Relaxed structures from a DFT study of the gas-phase oxidative addition Mo(CO)5 + CH3CH2I → Mo(C2H5)I(CO)5

They can include metastable forms and fragments. Learned potentials proposed many of the starting structures.

A free molecule (5 C, 1 Mo and 5 O atoms, singlet), relaxed in ωB97X-D3(BJ):
11
pbc="F F F"
Mo 0.421 0.206 0.23
C -1.141 -0.561 -0.622
O -2.07 -1.014 -1.129
C 0.7 -1.573 1.225
O 0.794 -2.585 1.744
C 0.074 1.952 -0.803
O -0.173 2.89 -1.405
C 1.564 -0.49 -1.334
O 2.137 -0.904 -2.229
C -0.79 0.87 1.756
O -1.516 1.209 2.568

A free molecule (7 C, 5 H, 1 I, 1 Mo and 5 O atoms, singlet), relaxed in ωB97X-D3(BJ):
19
pbc="F F F"
Mo 0.716 0.387 0.557
C -1.388 -0.358 -0.204
H -2.113 0.464 -0.283
H -1.761 -0.973 0.628
C -1.353 -1.168 -1.496
H -0.685 -2.041 -1.42
H -1.007 -0.567 -2.351
H -2.358 -1.547 -1.75
C 0.521 -1.67 1.004
O 0.408 -2.775 1.224
C 1.657 2.211 0.85
O 2.15 3.215 1.044
C 1.965 -0.224 -0.956
O 2.668 -0.56 -1.785
C -0.446 0.938 2.175
O -1.09 1.236 3.063
C -0.14 1.5 -0.861
O -0.586 2.131 -1.705
I 2.842 -0.198 2.266

The reactants' complex (7 C, 5 H, 1 I, 1 Mo and 5 O atoms, singlet), relaxed in ωB97X-D3(BJ):
19
pbc="F F F"
Mo -0.451 -1.262 -0.461
C -1.997 -1.961 -1.475
O -2.896 -2.365 -2.067
C -0.357 -3.052 0.545
O -0.34 -4.06 1.081
C -0.608 0.485 -1.508
O -0.714 1.455 -2.107
C 0.827 -1.994 -1.894
O 1.519 -2.405 -2.703
C -1.719 -0.531 0.974
O -2.443 -0.129 1.762
C 0.539 2.451 1.285
H 0.54 2.322 2.377
H -0.405 2.05 0.89
H 0.566 3.531 1.063
C 1.737 1.778 0.646
H 2.693 2.129 1.057
H 1.756 1.888 -0.446
I 1.751 -0.329 0.98
